Relaxed structures: CaTl2SiSe4

In CaTl2SiSe4, every Si atom was replaced by Ge or Sn. Each began in the structure of CaTl2SiSe4, and the atoms and the lattice relaxed within its symmetry.

CaTl2SiSe4 (I-42m), relaxed in LDA (Quantum ESPRESSO):
{"group": "I-42m", "cell": {"a": 7.654, "c": 6.914}, "sites": [["Ca", "2a", 0, 0, 0], ["Se", "8i", 0.1713, 0.1713, 0.6944], ["Si", "2b", 0, 0, 0.5], ["Tl", "4c", 0, 0.5, 0]]}

CaTl2SiSe4 (I-42m), relaxed in BEEF-vdW (VASP):
{"group": "I-42m", "cell": {"a": 8.179, "c": 7.146}, "sites": [["Ca", "2a", 0, 0, 0], ["Se", "8i", 0.1621, 0.1621, 0.6919], ["Si", "2b", 0, 0, 0.5], ["Tl", "4c", 0, 0.5, 0]]}

CaTl2SiSe4 (I-42m), relaxed in r2SCAN+rVV10 (VASP):
{"group": "I-42m", "cell": {"a": 7.9, "c": 7.052}, "sites": [["Ca", "2a", 0, 0, 0], ["Se", "8i", 0.1665, 0.1665, 0.6916], ["Si", "2b", 0, 0, 0.5], ["Tl", "4c", 0, 0.5, 0]]}

CaTl2SiSe4 (I-42m), relaxed in PBE0-1/3 (our DFT code):
{"group": "I-42m", "cell": {"a": 8.023, "c": 7.075}, "sites": [["Ca", "2a", 0, 0, 0], ["Se", "8i", 0.1628, 0.1628, 0.6902], ["Si", "2b", 0, 0, 0.5], ["Tl", "4c", 0, 0.5, 0]]}

CaTl2GeSe4 (I-42m), relaxed in PBEsol (our DFT code):
{"group": "I-42m", "cell": {"a": 7.8, "c": 7.058}, "sites": [["Ca", "2a", 0, 0, 0], ["Ge", "2b", 0, 0, 0.5], ["Se", "8i", 0.1746, 0.1746, 0.7012], ["Tl", "4c", 0, 0.5, 0]]}

CaTl2GeSe4 (I-42m), relaxed in r2SCAN (our DFT code):
{"group": "I-42m", "cell": {"a": 8.016, "c": 7.119}, "sites": [["Ca", "2a", 0, 0, 0], ["Ge", "2b", 0, 0, 0.5], ["Se", "8i", 0.1691, 0.1691, 0.6992], ["Tl", "4c", 0, 0.5, 0]]}

CaTl2GeSe4 (I-42m), relaxed in BEEF-vdW (VASP):
{"group": "I-42m", "cell": {"a": 8.198, "c": 7.211}, "sites": [["Ca", "2a", 0, 0, 0], ["Ge", "2b", 0, 0, 0.5], ["Se", "8i", 0.1676, 0.1676, 0.7011], ["Tl", "4c", 0, 0.5, 0]]}

CaTl2GeSe4 (I-42m), relaxed in r2SCAN+rVV10 (VASP):
{"group": "I-42m", "cell": {"a": 7.905, "c": 7.106}, "sites": [["Ca", "2a", 0, 0, 0], ["Ge", "2b", 0, 0, 0.5], ["Se", "8i", 0.1718, 0.1718, 0.6996], ["Tl", "4c", 0, 0.5, 0]]}

CaTl2GeSe4 (I-42m), relaxed in PBE0-1/3 (our DFT code):
{"group": "I-42m", "cell": {"a": 8.039, "c": 7.126}, "sites": [["Ca", "2a", 0, 0, 0], ["Ge", "2b", 0, 0, 0.5], ["Se", "8i", 0.1675, 0.1675, 0.6978], ["Tl", "4c", 0, 0.5, 0]]}

CaTl2SnSe4 (I-42m), relaxed in PBEsol (our DFT code):
{"group": "I-42m", "cell": {"a": 7.84, "c": 7.183}, "sites": [["Ca", "2a", 0, 0, 0], ["Se", "8i", 0.1836, 0.1836, 0.7166], ["Sn", "2b", 0, 0, 0.5], ["Tl", "4c", 0, 0.5, 0]]}

CaTl2SnSe4 (I-42m), relaxed in r2SCAN (our DFT code):
{"group": "I-42m", "cell": {"a": 8.071, "c": 7.256}, "sites": [["Ca", "2a", 0, 0, 0], ["Se", "8i", 0.1773, 0.1773, 0.7149], ["Sn", "2b", 0, 0, 0.5], ["Tl", "4c", 0, 0.5, 0]]}

CaTl2SnSe4 (I-42m), relaxed in LDA (Quantum ESPRESSO):
{"group": "I-42m", "cell": {"a": 7.683, "c": 7.09}, "sites": [["Ca", "2a", 0, 0, 0], ["Se", "8i", 0.1866, 0.1866, 0.7181], ["Sn", "2b", 0, 0, 0.5], ["Tl", "4c", 0, 0.5, 0]]}

CaTl2SnSe4 (I-42m), relaxed in BEEF-vdW (VASP):
{"group": "I-42m", "cell": {"a": 8.251, "c": 7.35}, "sites": [["Ca", "2a", 0, 0, 0], ["Se", "8i", 0.1756, 0.1756, 0.7169], ["Sn", "2b", 0, 0, 0.5], ["Tl", "4c", 0, 0.5, 0]]}

CaTl2SnSe4 (I-42m), relaxed in r2SCAN+rVV10 (VASP):
{"group": "I-42m", "cell": {"a": 7.955, "c": 7.237}, "sites": [["Ca", "2a", 0, 0, 0], ["Se", "8i", 0.1802, 0.1802, 0.7149], ["Sn", "2b", 0, 0, 0.5], ["Tl", "4c", 0, 0.5, 0]]}

CaTl2SnSe4 (I-42m), relaxed in PBE0-1/3 (our DFT code):
{"group": "I-42m", "cell": {"a": 8.088, "c": 7.258}, "sites": [["Ca", "2a", 0, 0, 0], ["Se", "8i", 0.1756, 0.1756, 0.7132], ["Sn", "2b", 0, 0, 0.5], ["Tl", "4c", 0, 0.5, 0]]}

CaTl2GeSe4 (I-42m), held on the lattice of CaTl2SiSe4, relaxed in HSE06 (our DFT code):
{"group": "I-42m", "cell": {"a": 8.048, "c": 7.083}, "sites": [["Ca", "2a", 0, 0, 0], ["Ge", "2b", 0, 0, 0.5], ["Se", "8i", 0.1684, 0.1684, 0.6988], ["Tl", "4c", 0, 0.5, 0]]}

CaTl2GeSe4 (I-42m), held on the lattice of CaTl2SiSe4, relaxed in PBEsol (our DFT code):
{"group": "I-42m", "cell": {"a": 7.809, "c": 7.001}, "sites": [["Ca", "2a", 0, 0, 0], ["Ge", "2b", 0, 0, 0.5], ["Se", "8i", 0.1749, 0.1749, 0.7015], ["Tl", "4c", 0, 0.5, 0]]}

CaTl2GeSe4 (I-42m), held on the lattice of CaTl2SiSe4, relaxed in r2SCAN (our DFT code):
{"group": "I-42m", "cell": {"a": 8.006, "c": 7.066}, "sites": [["Ca", "2a", 0, 0, 0], ["Ge", "2b", 0, 0, 0.5], ["Se", "8i", 0.1697, 0.1697, 0.6996], ["Tl", "4c", 0, 0.5, 0]]}

CaTl2GeSe4 (I-42m), held on the lattice of CaTl2SiSe4, relaxed in BEEF-vdW (VASP):
{"group": "I-42m", "cell": {"a": 8.18, "c": 7.146}, "sites": [["Ca", "2a", 0, 0, 0], ["Ge", "2b", 0, 0, 0.5], ["Se", "8i", 0.1684, 0.1684, 0.7016], ["Tl", "4c", 0, 0.5, 0]]}

CaTl2GeSe4 (I-42m), held on the lattice of CaTl2SiSe4, relaxed in r2SCAN+rVV10 (VASP):
{"group": "I-42m", "cell": {"a": 7.9, "c": 7.052}, "sites": [["Ca", "2a", 0, 0, 0], ["Ge", "2b", 0, 0, 0.5], ["Se", "8i", 0.1723, 0.1723, 0.7001], ["Tl", "4c", 0, 0.5, 0]]}

CaTl2GeSe4 (I-42m), held on the lattice of CaTl2SiSe4, relaxed in PBE0-1/3 (our DFT code):
{"group": "I-42m", "cell": {"a": 8.023, "c": 7.076}, "sites": [["Ca", "2a", 0, 0, 0], ["Ge", "2b", 0, 0, 0.5], ["Se", "8i", 0.1682, 0.1682, 0.6982], ["Tl", "4c", 0, 0.5, 0]]}
